Relaxed structures: P213 PtAl(100) on P63/mmc Co(10-10)

3 cells of PtAl(100) on 7 of Co(10-10), with [010] along [1-21-3]; the film is strained by +0.9% and −3.8% in the plane and +1.6% along its normal. The learned potential PET-MAD placed the film on the substrate, for up to three pairs of terminations. DFT then relaxed up to 6 Å on each side of the interface, with the rest of the substrate held and the rest of the film rigid, and the same atoms of each slab alone.

The interface (30 Al, 84 Co and 30 Pt atoms), relaxed in r2SCAN+rVV10:
144
Lattice="2.4663 4.0027 0 -12.3313 8.0053 0 0 0 38.4" pbc="T T F"
Co -3.699 3.002 7.29
Co -1.233 3.002 7.29
Co 1.233 3.002 7.29
Co -8.632 7.005 7.29
Co -6.166 7.005 7.29
Co -3.699 7.005 7.29
Co -8.632 11.007 7.29
Co 0 1.001 8.002
Co -7.399 5.003 8.002
Co -4.933 5.003 8.002
Co -2.466 5.003 8.002
Co 0 5.003 8.002
Co -9.865 9.006 8.002
Co -7.399 9.006 8.002
Co -2.466 3.002 9.426
Co 0 3.002 9.426
Co -9.865 7.005 9.426
Co -7.399 7.005 9.426
Co -4.933 7.005 9.426
Co -2.466 7.005 9.426
Co -9.865 11.007 9.426
Co -1.233 1.001 10.138
Co -6.166 5.003 10.138
Co -3.699 5.003 10.138
Co -1.233 5.003 10.138
Co -11.098 9.006 10.138
Co -8.632 9.006 10.138
Co -6.166 9.006 10.138
Co -3.699 3.002 11.562
Co -1.233 3.002 11.562
Co 1.233 3.002 11.562
Co -8.632 7.005 11.562
Co -6.166 7.005 11.562
Co -3.699 7.005 11.562
Co -8.632 11.007 11.562
Co 0 1.001 12.274
Co -7.399 5.003 12.274
Co -4.933 5.003 12.274
Co -2.466 5.003 12.274
Co 0 5.003 12.274
Co -9.865 9.006 12.274
Co -7.399 9.006 12.274
Co -2.458 3.004 13.695
Co 0.015 3.005 13.69
Co -9.855 7.012 13.707
Co -7.393 7.012 13.705
Co -4.931 6.997 13.705
Co -2.461 7.005 13.703
Co -9.847 11.007 13.697
Co -1.227 0.999 14.402
Co -6.166 4.989 14.382
Co -3.682 4.999 14.396
Co -1.217 5.014 14.395
Co -11.104 9.009 14.402
Co -8.628 9.015 14.386
Co -6.159 9.014 14.403
Co -1.207 3.002 15.803
Co 1.286 3.009 15.831
Co -3.697 3.002 15.852
Co -8.618 7.003 15.864
Co -6.164 7.011 15.85
Co -3.689 6.955 15.866
Co -8.599 11.042 15.864
Co -0.007 1.02 16.546
Co -7.36 4.999 16.509
Co -4.963 4.965 16.477
Co -2.404 4.985 16.518
Co 0.038 5.009 16.535
Co -9.838 9.05 16.471
Co -7.403 9.008 16.499
Co -2.424 2.938 17.922
Co 0.035 3.056 17.896
Co -9.858 7.041 17.996
Co -7.367 6.974 18.039
Co -4.916 6.952 17.954
Co -2.474 6.871 18.085
Co -9.839 11.126 18.076
Co -3.763 4.835 18.4
Co -6.151 9.013 18.462
Co -10.963 9.097 18.512
Co -8.606 9.061 18.618
Co -6.136 4.931 18.685
Co -1.172 4.887 18.738
Co -1.164 1.15 18.789
Al -3.389 3.12 20.344
Pt 0.925 2.907 20.358
Al -7.594 5.738 20.549
Pt -2.98 5.708 20.526
Pt -7.214 8.209 20.561
Al -11.81 8.283 20.556
Al -9.321 9.583 21.139
Al -5.073 7.002 21.232
Al -0.999 4.32 21.327
Pt -5.486 4.477 21.305
Pt -9.73 7.062 21.329
Pt -1.461 1.776 21.392
Al 1.483 3.709 22.89
Pt -3.005 3.909 22.892
Al -2.583 6.448 22.923
Pt -7.101 6.547 22.915
Al -6.701 9.073 22.918
Pt -11.244 9.212 22.872
Al -0.958 2.54 23.809
Pt -0.536 5.065 23.83
Al -5.051 5.221 23.78
Pt -4.629 7.745 23.827
Al -9.182 7.858 23.759
Pt -8.776 10.381 23.796
Al -11.674 8.451 25.346
Pt 1.076 2.961 25.358
Al -3.454 3.134 25.354
Pt -3.035 5.644 25.358
Al -7.569 5.793 25.36
Pt -7.159 8.31 25.357
Pt -1.405 1.791 26.272
Al -0.982 4.322 26.26
Pt -5.515 4.459 26.272
Al -5.092 6.99 26.26
Pt -9.625 7.128 26.272
Al -9.203 9.659 26.26
Al 1.503 3.733 27.818
Pt -3.026 3.884 27.805
Al -2.608 6.401 27.818
Pt -7.137 6.552 27.805
Al -6.718 9.07 27.818
Pt -11.247 9.22 27.805
Al -0.943 2.555 28.729
Pt -0.537 5.079 28.664
Al -5.053 5.224 28.729
Pt -4.647 7.747 28.664
Al -9.164 7.892 28.729
Pt -8.757 10.416 28.664
Pt 1.098 3.014 30.284
Pt -3.013 5.683 30.284
Pt -7.123 8.351 30.284
Al -3.449 3.168 30.381
Al -7.559 5.837 30.381
Al -11.67 8.505 30.381
Pt -1.448 1.834 31.082
Al -0.999 4.313 31.13
Pt -5.559 4.502 31.082
Al -5.109 6.982 31.13
Pt -9.669 7.17 31.082
Al -9.22 9.65 31.13

The strained slab of P213 PtAl(100) alone (30 Al and 30 Pt atoms), relaxed in r2SCAN+rVV10:
60
Lattice="2.4663 4.0027 0 -12.3313 8.0053 0 0 0 24" pbc="T T F"
Pt 1.143 2.974 6.711
Al -3.442 3.111 6.693
Pt -2.967 5.642 6.711
Al -7.553 5.779 6.692
Pt -7.078 8.311 6.711
Al -11.663 8.448 6.692
Al -0.932 4.342 7.375
Al -5.042 7.011 7.375
Al -9.153 9.68 7.375
Pt -1.379 1.835 7.557
Pt -5.489 4.503 7.557
Pt -9.599 7.172 7.557
Al 1.54 3.729 9.072
Pt -2.969 3.86 9.13
Al -2.57 6.397 9.072
Pt -7.079 6.528 9.13
Al -6.68 9.066 9.072
Pt -11.19 9.197 9.13
Al -0.91 2.524 9.981
Pt -0.505 5.047 9.987
Al -5.02 5.192 9.981
Pt -4.615 7.715 9.987
Al -9.13 7.861 9.981
Pt -8.725 10.384 9.987
Pt 1.116 2.968 11.548
Pt -2.994 5.636 11.548
Pt -7.105 8.304 11.548
Al -3.415 3.115 11.552
Al -7.525 5.784 11.552
Al -11.636 8.452 11.553
Al -0.944 4.315 12.449
Al -5.055 6.983 12.449
Al -9.165 9.651 12.449
Pt -1.367 1.783 12.46
Pt -5.478 4.452 12.46
Pt -9.588 7.12 12.46
Al 1.54 3.725 14.007
Pt -2.989 3.876 13.993
Al -2.571 6.394 14.007
Pt -7.099 6.545 13.993
Al -6.681 9.062 14.007
Pt -11.21 9.213 13.993
Al -0.905 2.548 14.918
Pt -0.499 5.071 14.853
Al -5.016 5.216 14.918
Pt -4.61 7.74 14.853
Al -9.126 7.885 14.918
Pt -8.72 10.408 14.853
Pt 1.135 3.007 16.473
Pt -2.975 5.675 16.473
Pt -7.086 8.344 16.473
Al -3.412 3.161 16.569
Al -7.522 5.829 16.569
Al -11.632 8.498 16.569
Pt -1.411 1.826 17.271
Al -0.961 4.306 17.319
Pt -5.521 4.495 17.271
Al -5.072 6.974 17.319
Pt -9.632 7.163 17.271
Al -9.182 9.643 17.319
